Relaxed surfaces of Na2Sr2Ag15 (R-3m)

Miller indices refer to the conventional cell with roughly a = 9.6 Å, c = 14.1 Å. A slab's termination, or an adsorbate's site, needn't be the most stable one. Unless it was free, the lattice is the bulk crystal's, which may come from another functional.

A (10-11) slab (30 Ag, 4 Na and 4 Sr atoms), relaxed in PBEsol with the first 14 atoms held:
38
Lattice="7.2747 0 0 -0.8851 7.2207 0 0 0 29.2959" pbc="T T F"
Ag 5.947 1.175 11.979
Ag 0.902 2.453 13.093
Sr 0.482 6.011 13.078
Ag 4.064 6.027 13.093
Ag 3.528 1.324 13.348
Ag 5.505 3.557 13.348
Ag 2.832 3.931 14.418
Na 6.374 0.797 14.878
Ag 1.867 1.566 15.568
Ag 0.206 3.8 15.568
Ag 5.062 5.177 15.568
Ag 2.643 6.554 15.568
Na 4.635 2.336 16.258
Ag 0.017 6.422 16.718
Na 0.945 5.601 6.664
Ag 2.713 0.872 8.442
Ag 5.855 4.422 8.442
Ag 1.195 3.18 8.531
Ag 3.379 5.648 8.531
Na 6.035 1.097 8.572
Ag 0.796 5.733 9.61
Ag 1.092 1.072 10.651
Ag 5.459 6.006 10.651
Ag -0.372 3.531 10.86
Sr 3.376 3.45 10.861
Ag 2.84 7.16 10.86
Ag 0.205 1.787 17.779
Ag 4.64 6.8 17.779
Ag 2.851 0.662 18.025
Ag 6.08 4.31 18.025
Sr 2.341 4.366 18.052
Ag 5.096 1.928 19.22
Sr -0.427 6.815 20.243
Ag 0.009 3.217 20.257
Ag 3.197 6.82 20.257
Ag 2.592 2.113 20.38
Ag 4.607 4.39 20.38
Ag 2.032 4.639 21.294

A (0001) slab (45 Ag, 6 Na and 6 Sr atoms), relaxed in PBEsol with the first 19 atoms held:
57
Lattice="9.6419 0 0 -4.8209 8.3501 0 0 0 28.2893" pbc="T T F"
Sr 0 5.567 12.383
Ag 2.982 0 12.573
Ag 6.66 0 12.573
Ag -1.491 2.583 12.573
Ag 1.491 2.583 12.573
Ag -3.33 5.767 12.573
Ag 3.33 5.767 12.573
Sr 4.821 2.783 12.763
Na 0 0 13.924
Ag 4.821 0.028 14.777
Ag 2.435 4.161 14.777
Ag 7.207 4.161 14.777
Ag 0 2.783 14.915
Ag -2.41 6.958 14.915
Ag 2.41 6.958 14.915
Ag 2.435 1.406 15.053
Ag 7.207 1.406 15.053
Ag 4.821 5.538 15.053
Na 0 5.567 15.906
Sr 0 0 7.795
Ag 3.357 0.173 7.957
Ag 6.285 0.173 7.957
Ag 1.828 2.82 7.957
Ag 7.814 2.82 7.957
Ag 3.293 5.357 7.957
Ag 6.349 5.357 7.957
Sr 0 5.567 8.123
Na 4.821 2.783 8.458
Ag 0 2.813 10.112
Ag -2.385 6.944 10.112
Ag 2.385 6.944 10.112
Ag 2.442 1.41 10.24
Ag 7.2 1.41 10.24
Ag 4.821 5.53 10.24
Ag -2.398 4.182 10.397
Ag 2.398 4.182 10.397
Ag 0 8.336 10.397
Na 0 0 11.243
Ag -1.5 3.001 17.221
Ag 1.5 3.001 17.221
Ag -2.972 5.551 17.221
Ag 2.972 5.551 17.221
Ag -1.473 8.148 17.221
Ag 1.473 8.148 17.221
Sr 4.821 2.783 17.314
Sr 0 0 17.513
Na 0 5.567 18.979
Ag 2.443 1.41 19.378
Ag 7.199 1.41 19.378
Ag 4.821 5.529 19.378
Ag 4.821 0.101 19.566
Ag 0 2.687 19.554
Ag 2.498 4.125 19.566
Ag 7.144 4.125 19.566
Ag -2.494 7.006 19.554
Ag 2.494 7.006 19.554
Na 4.821 2.783 21.18

A (01-12) slab (30 Ag, 4 Na and 4 Sr atoms), relaxed in PBEsol with the first 16 atoms held:
38
Lattice="7.2747 0 0 0 9.6419 0 0 0 26.1511" pbc="T T F"
Ag 3.717 2.386 11.38
Na 5.52 4.821 11.421
Ag 3.717 7.256 11.38
Sr 1.367 0 12.034
Ag 4.949 0 12.056
Ag 1.091 3.33 12.05
Ag 1.091 6.312 12.05
Ag 5.947 2.41 13.076
Ag 5.947 7.231 13.076
Ag 3.528 1.491 14.101
Sr 3.252 4.821 14.117
Ag 6.945 4.821 14.096
Ag 3.528 8.151 14.101
Na 6.374 0 14.73
Ag 0.902 2.435 14.771
Ag 0.902 7.207 14.771
Ag 6.645 2.218 7.786
Na 0.03 5.091 8.518
Sr 4.131 0.041 8.825
Ag 4.405 3.404 8.806
Ag 4.398 6.277 8.874
Ag 0.484 9.611 8.881
Ag 1.726 2.376 9.406
Ag 1.769 7.345 9.5
Ag 6.363 7.705 10.331
Ag 6.375 1.895 10.432
Ag 2.647 4.816 10.373
Ag 5.519 6.716 15.719
Ag 5.531 2.884 15.82
Ag 1.972 9.637 15.778
Ag 2.85 2.524 16.651
Ag 2.893 7.197 16.745
Ag 0.221 1.456 17.277
Ag 4.136 4.791 17.27
Sr 0.488 4.861 17.326
Ag 0.215 8.225 17.345
Na 4.59 0.27 17.634
Ag 5.249 7.039 18.365

A (01-11) slab (75 Ag, 10 Na and 10 Sr atoms), relaxed in PBEsol with the first 26 atoms held:
95
Lattice="9.6419 0 0 -4.8209 16.3439 0 0 0 27.2684" pbc="T T F"
Ag -1.491 6.527 11.462
Ag 1.491 6.527 11.462
Na 0 13.239 11.979
Ag 4.821 13.987 12.39
Ag 0 8.643 12.485
Ag 4.821 3.299 12.58
Na 0 4.047 12.992
Ag -1.491 10.758 13.509
Ag 1.491 10.758 13.509
Ag 2.435 2.358 13.623
Ag 7.207 2.358 13.623
Sr 4.821 10.492 13.585
Ag 2.982 5.208 13.682
Ag 6.66 5.208 13.682
Ag 2.435 8.058 13.74
Ag 7.207 8.058 13.74
Ag -2.41 13.38 13.682
Ag 2.41 13.38 13.682
Sr 0 16.267 13.779
Ag -3.33 16.001 13.854
Ag 3.33 16.001 13.854
Na 0 6.369 14.372
Ag 4.821 7.117 14.783
Ag 0 1.773 14.878
Ag 0 12.773 14.973
Na 4.821 13.521 15.384
Na 0 15.141 7.104
Ag 0 0.607 7.991
Ag 4.821 6.081 7.969
Ag 3.298 8.158 8.847
Ag 6.344 8.158 8.847
Sr 0 7.79 8.866
Ag -2.465 10.84 8.872
Ag 2.465 10.84 8.872
Ag -2.412 16.188 8.899
Ag 2.412 16.188 8.899
Ag 1.652 2.583 8.967
Ag 7.99 2.583 8.967
Na 4.821 3.034 9.026
Ag 2.427 5.459 8.996
Ag 7.215 5.459 8.996
Sr 4.821 13.662 8.991
Ag -1.477 13.414 9.175
Ag 1.477 13.414 9.175
Ag 0 4.585 9.991
Ag 0 15.588 10.091
Ag 4.821 10.178 10.158
Na 0 10.936 10.428
Sr 0 0.972 11.207
Ag 3.32 1.296 11.164
Ag 6.321 1.296 11.164
Ag -2.415 9.261 11.23
Ag 2.415 9.261 11.23
Ag 2.453 3.906 11.259
Ag 7.189 3.906 11.259
Sr 4.821 6.618 11.281
Ag -2.997 12.099 11.283
Ag 2.997 12.099 11.283
Ag -2.424 14.948 11.381
Ag 2.424 14.948 11.381
Ag 1.483 3.895 15.842
Ag 8.159 3.895 15.842
Sr 4.821 3.754 15.993
Ag -2.396 11.81 15.985
Ag 2.396 11.81 15.985
Ag 2.414 1.156 16.138
Ag 7.228 1.156 16.138
Ag 2.465 6.5 16.11
Ag 7.176 6.5 16.11
Sr 0 9.433 16.15
Ag -1.83 14.659 16.083
Ag 1.83 14.659 16.083
Ag 3.322 9.116 16.204
Ag 6.32 9.116 16.204
Na 4.821 15.81 16.934
Ag 4.821 0.22 17.192
Ag 4.821 11.176 17.275
Ag 0 5.808 17.383
Ag -3.34 13.35 18.193
Ag 3.34 13.35 18.193
Ag 2.488 4.875 18.309
Ag 7.153 4.875 18.309
Na 4.821 7.339 18.284
Sr 0 2.608 18.442
Ag -1.657 7.809 18.392
Ag 1.657 7.809 18.392
Sr 0 13.093 18.365
Ag 3.39 2.292 18.498
Ag 6.252 2.292 18.498
Ag -2.407 10.563 18.464
Ag 2.407 10.563 18.464
Ag -2.35 15.937 18.494
Ag 2.35 15.937 18.494
Ag 0 9.781 19.364
Na 4.821 11.621 20.259

A (11-23) slab (60 Ag, 8 Na and 8 Sr atoms), relaxed in PBEsol with the first 26 atoms held:
76
Lattice="7.2747 0 0 -0.8851 15.4295 0 0 0 28.0043" pbc="T T F"
Ag 5.505 0.95 12.234
Na 4.635 4.106 12.164
Ag 0.206 5.723 12.234
Ag 2.643 10.956 12.477
Ag 0.017 12.074 12.776
Ag 5.062 6.942 12.875
Ag 2.832 1.809 12.974
Ag 0.206 2.927 13.273
Ag 2.643 8.16 13.516
Ag 4.619 12.933 13.516
Na 5.489 9.777 13.586
Sr -0.403 15.23 14.418
Ag 3.179 15.237 14.438
Ag 0.017 7.509 14.473
Ag 5.062 2.423 14.555
Ag 0.982 10.137 14.555
Ag 1.947 12.766 14.637
Sr 2.367 5.045 14.691
Ag 6.06 5.037 14.671
Na 3.75 10.497 15.523
Ag 4.619 7.342 15.594
Ag -0.679 12.114 15.594
Ag 2.643 1.918 15.836
Ag 0.017 3.036 16.135
Ag 4.177 13.333 16.234
Ag 1.947 8.201 16.333
Ag 5.944 5.041 7.848
Sr 1.348 2.459 7.91
Ag 4.867 2.508 7.859
Ag -0.376 7.685 8.047
Ag 0.798 10.142 7.988
Ag 1.893 12.816 7.999
Sr 3.207 7.691 8.094
Ag 2.78 15.395 8.092
Na 5.073 12.958 8.168
Ag 5.504 9.889 8.96
Ag 0.254 14.771 8.981
Ag 3.535 4.591 9.145
Ag 5.977 0.517 9.446
Ag 0.896 5.654 9.385
Ag 2.889 10.84 9.58
Ag 0.216 11.966 9.987
Ag 3.555 1.771 10.23
Ag 5.491 6.525 10.172
Na 6.345 3.384 10.263
Ag 0.884 1.123 11.129
Sr 0.495 8.823 11.056
Ag 4.028 8.846 11.101
Ag 1.852 3.745 11.189
Ag 5.041 11.499 11.159
Sr 2.51 14.024 11.2
Ag 2.815 6.373 11.273
Ag 6.035 14.073 11.289
Ag 6.574 9.323 16.578
Ag 1.759 14.527 16.822
Ag 4.647 3.9 16.856
Na 5.164 0.876 17.264
Ag 3.203 6.203 17.773
Sr 6.82 6.216 17.785
Ag 6.399 13.925 17.756
Ag 1.04 1.097 17.894
Ag 4.196 8.768 17.939
Ag 2.03 3.682 17.977
Ag 5.226 11.425 18.017
Sr 1.423 11.436 18.07
Ag 6.662 3.058 18.97
Ag 3.781 13.707 18.999
Ag 1.763 8.28 19.221
Ag 6.472 9.256 19.382
Ag 4.361 4.445 19.525
Ag 1.167 14.496 19.516
Ag 6.594 0.233 19.809
Ag 1.781 5.509 20.033
Na 3.597 1.587 20.079
Ag 3.748 10.369 20.055
Na 4.28 7.316 20.776

A (02-21) slab (45 Ag, 6 Na and 6 Sr atoms), relaxed in PBEsol with the first 22 atoms held:
57
Lattice="9.6419 0 0 -4.8209 9.7714 0 0 0 27.0215" pbc="T T F"
Na 4.821 2.402 11.317
Ag 1.839 3.696 11.702
Ag 7.803 3.696 11.702
Na 4.821 4.991 12.087
Ag 2.386 0.919 12.343
Ag 7.256 0.919 12.343
Ag 0 5.817 12.302
Sr 4.821 8.368 13.09
Ag -1.491 8.128 13.229
Ag 1.491 8.128 13.229
Ag 4.821 0.659 13.703
Ag -2.41 5.545 13.703
Ag 2.41 5.545 13.703
Ag 3.33 2.961 14.178
Ag 6.312 2.961 14.178
Sr 0 2.721 14.316
Ag 2.386 0.399 15.063
Ag 7.256 0.399 15.063
Ag 4.821 5.273 15.104
Na 0 6.098 15.319
Ag -2.982 7.393 15.704
Ag 2.982 7.393 15.704
Na 4.821 9.717 7.751
Ag -1.435 9.71 7.954
Ag 1.435 9.71 7.954
Ag 4.821 2.28 8.411
Ag -2.289 7.144 8.45
Ag 2.289 7.144 8.45
Sr 0 4.608 9.157
Ag 3.362 4.521 9.291
Ag 6.28 4.521 9.291
Ag 2.33 1.94 9.57
Ag 7.312 1.94 9.57
Ag 4.821 6.866 9.656
Ag -3.282 9.101 10.214
Ag 3.282 9.101 10.214
Sr 0 8.73 10.48
Ag 0 1.594 11.024
Ag -2.405 6.486 11.086
Ag 2.405 6.486 11.086
Na 0 8.709 16.069
Ag 2.433 4.608 16.32
Ag 7.209 4.608 16.32
Ag 4.821 9.519 16.412
Ag 1.541 2.055 17.135
Ag 8.101 2.055 17.135
Sr 4.821 2.245 17.218
Ag 0 4.263 17.769
Ag -2.449 9.241 17.791
Ag 2.449 9.241 17.791
Ag -1.462 6.631 18.084
Ag 1.462 6.631 18.084
Sr 4.821 6.524 18.229
Ag 2.51 4.062 18.945
Ag 7.132 4.062 18.945
Ag 0 8.862 18.915
Na 0 1.186 19.49

A (10-14) slab (60 Ag, 8 Na and 8 Sr atoms), relaxed in PBEsol with the first 28 atoms held:
76
Lattice="9.6419 0 0 0 12.0784 0 0 0 27.756" pbc="T T F"
Ag 2.435 5.782 11.751
Ag 7.207 5.782 11.751
Ag 3.33 10.764 12.346
Ag 6.312 10.764 12.346
Ag 4.821 4.62 12.54
Na 4.821 1.59 12.589
Sr 0 10.653 12.599
Ag 2.41 3.257 12.963
Ag 7.231 3.257 12.963
Na 0 4.924 13.337
Sr 4.821 7.94 13.328
Ag 0 1.894 13.387
Ag 1.491 7.828 13.581
Ag 8.151 7.828 13.581
Ag 2.386 0.732 14.175
Ag 7.256 0.732 14.175
Ag 2.982 5.448 14.582
Ag 6.66 5.448 14.582
Ag 4.821 11.487 14.582
Ag 2.386 10.164 14.989
Ag 7.256 10.164 14.989
Ag 1.491 3.067 15.583
Ag 8.151 3.067 15.583
Sr 4.821 2.956 15.837
Na 0 5.971 15.827
Ag 0 9.001 15.778
Ag 2.41 7.638 16.201
Ag 7.231 7.638 16.201
Ag 2.431 4.266 7.942
Ag 7.211 4.266 7.942
Ag 4.821 2.886 8.103
Ag 3.248 8.672 8.286
Ag 6.394 8.672 8.286
Na 0 9.209 8.488
Ag 2.305 1.56 8.645
Ag 7.337 1.56 8.645
Ag 1.496 6.534 9.09
Ag 8.146 6.534 9.09
Ag 0 0.274 9.445
Sr 4.821 6.133 9.387
Na 4.821 0.384 9.659
Ag 2.309 10.933 9.713
Ag 7.333 10.933 9.713
Sr 0 3.623 10.072
Ag 4.821 9.61 10.305
Ag 3.367 3.402 10.414
Ag 6.275 3.402 10.414
Ag 2.385 8.47 10.959
Ag 7.257 8.47 10.959
Ag 0 7.153 11.325
Ag 1.877 1.05 11.381
Ag 7.765 1.05 11.381
Ag 4.821 6.284 16.562
Sr 0 0.284 16.724
Ag 3.303 0.142 16.77
Ag 6.338 0.142 16.77
Na 4.821 9.438 16.852
Ag 2.463 5.077 17.332
Ag 7.179 5.077 17.332
Ag 0 3.68 17.834
Ag 1.972 9.787 17.857
Ag 7.67 9.787 17.857
Ag 2.449 2.495 18.283
Ag 7.193 2.495 18.283
Ag 4.821 1.212 18.85
Ag 3.367 7.337 18.802
Ag 6.274 7.337 18.802
Sr 0 7.557 19.036
Ag 2.367 12.068 19.348
Ag 7.275 12.068 19.348
Ag 0 10.816 19.541
Sr 4.821 4.492 19.638
Ag 1.462 4.823 19.86
Ag 8.18 4.823 19.86
Na 4.821 10.031 19.909
Na 0 1.916 20.391

A (01-15) slab (60 Ag, 8 Na and 8 Sr atoms), relaxed in PBEsol with the first 30 atoms held:
76
Lattice="9.6419 0 0 4.8209 14.6837 0 0 0 26.2926" pbc="T T F"
Na 4.821 11.964 11.162
Ag 1.491 0.159 11.619
Ag 8.151 0.159 11.619
Sr 4.821 0.41 11.735
Ag 7.256 7.749 11.681
Ag 12.028 7.749 11.681
Ag 9.642 6.355 11.859
Ag 2.41 5.053 12.443
Ag 7.231 5.053 12.443
Ag 7.803 12.395 12.443
Ag 11.481 12.395 12.443
Ag 4.821 3.751 13.026
Ag 2.435 2.358 13.204
Ag 7.207 2.358 13.204
Sr 9.642 9.696 13.15
Ag 3.33 9.947 13.266
Ag 6.312 9.947 13.266
Na 4.821 12.826 13.723
Ag 9.642 1.096 13.774
Na 9.642 4.05 13.826
Ag 8.151 6.929 14.282
Ag 11.133 6.929 14.282
Ag 7.256 14.519 14.344
Ag 12.028 14.519 14.344
Sr 4.821 7.18 14.398
Ag 9.642 13.125 14.522
Ag 2.982 4.481 15.106
Ag 6.66 4.481 15.106
Ag 7.231 11.823 15.106
Ag 12.052 11.823 15.106
Na 4.821 5.479 7.677
Ag 9.642 4.979 7.934
Na 9.642 13.851 7.921
Ag 2.334 3.553 8.111
Ag 7.308 3.553 8.111
Ag 4.821 2.298 8.498
Ag 2.484 0.98 9.119
Ag 7.158 0.98 9.119
Ag 3.388 8.028 9.072
Ag 6.253 8.028 9.072
Sr 9.642 8.335 9.191
Ag 4.821 14.394 9.307
Ag 1.918 5.729 9.748
Ag 7.724 5.729 9.748
Ag 7.31 13.016 9.773
Ag 11.974 13.016 9.773
Sr 9.642 2.949 10.434
Ag 9.642 11.708 10.364
Ag 7.301 10.29 10.579
Ag 11.982 10.29 10.579
Ag 3.341 3.193 10.657
Ag 6.301 3.193 10.657
Na 4.821 5.917 10.791
Ag 4.821 9.016 11.174
Ag 4.821 10.489 15.658
Ag 7.237 9.117 15.82
Ag 12.046 9.117 15.82
Sr 4.821 1.817 15.895
Ag 1.471 2.033 15.919
Ag 8.171 2.033 15.919
Ag 9.642 7.821 16.404
Ag 8.175 13.692 16.896
Ag 11.109 13.692 16.896
Ag 2.45 6.561 16.956
Ag 7.192 6.561 16.956
Sr 4.821 13.988 17.049
Na 9.642 4.731 17.075
Ag 4.821 5.257 17.112
Na 9.642 11.078 17.164
Ag 2.682 3.698 17.7
Ag 6.96 3.698 17.7
Ag 6.609 11.176 17.715
Ag 12.674 11.176 17.715
Sr 4.821 8.453 18.306
Ag 8.137 8.832 18.444
Ag 11.146 8.832 18.444

A (21-31) slab (60 Ag, 8 Na and 8 Sr atoms), relaxed in PBEsol with the first 30 atoms held:
76
Lattice="7.2747 0 0 2.6553 16.8319 0 0 0 27.7172" pbc="T T F"
Ag 4.632 14.812 11.732
Sr 3.137 3.573 11.847
Ag 6.719 3.552 11.841
Ag 4.442 11.949 11.81
Ag 3.746 9.135 11.954
Ag 2.213 13.566 12.319
Ag 5.298 1.166 12.684
Ag 2.325 6.748 12.797
Sr 5.908 6.728 12.791
Ag 7.258 15.184 12.828
Ag 7.069 12.321 12.906
Ag 2.672 0.253 13.397
Na 8.175 9.311 13.563
Ag 2.655 15.978 13.637
Ag 0.443 1.885 13.859
Ag 5.408 10.301 13.859
Ag 0.885 4.624 14.081
Na 2.64 11.291 14.155
Ag 5.488 3.516 14.321
Ag 3.746 8.281 14.811
Ag 3.557 5.418 14.889
Sr 4.908 13.874 14.927
Ag 8.49 13.853 14.921
Ag 2.861 2.604 15.033
Ag 1.328 7.035 15.398
Ag 7.069 11.467 15.763
Ag 1.44 0.217 15.876
Sr 5.022 0.197 15.87
Ag 6.373 8.652 15.907
Ag 6.184 5.79 15.986
Na 1.108 6.71 7.825
Ag 4.426 6.673 7.78
Ag 7.242 0.778 8.242
Ag 7.282 16.632 8.257
Ag 2.614 1.65 8.764
Ag 3.064 4.39 8.811
Sr 3.881 9.929 8.847
Ag 7.563 10.059 8.78
Ag 4.59 15.706 8.949
Ag 7.798 3.338 9.214
Ag 5.25 2.174 9.728
Ag 5.615 4.99 9.726
Ag 6.142 7.744 9.665
Sr 6.759 13.239 9.719
Ag 3.332 13.289 9.692
Ag 3.532 6.769 10.314
Na 9.075 15.753 10.394
Ag 0.911 5.671 10.627
Ag 1.345 8.412 10.712
Ag 3.664 0.034 10.792
Ag 1.774 11.18 10.966
Na 0.83 1.001 11.098
Ag 6.368 10.07 11.234
Ag 4.439 10.513 16.477
Na 7.302 2.721 16.637
Ag 1.787 9.439 16.708
Ag 4.527 3.717 16.928
Ag 2.184 12.2 17.034
Ag 2.617 14.949 17.07
Na 1.762 4.745 17.164
Ag 7.283 13.82 17.504
Ag 2.944 1.577 18.02
Ag 7.53 7.328 18.016
Ag 4.731 12.849 17.974
Ag 5.211 15.579 17.971
Sr 3.984 7.315 18.069
Ag 0.39 0.433 18.525
Ag 6.234 4.909 18.791
Sr 6.927 10.541 18.793
Ag 7.748 16.256 18.816
Ag 3.28 10.57 18.943
Ag 5.56 2.146 18.988
Ag 0.941 2.971 19.512
Ag 3.552 4.046 19.46
Ag 1.414 5.698 19.844
Na 2.533 13.969 19.786
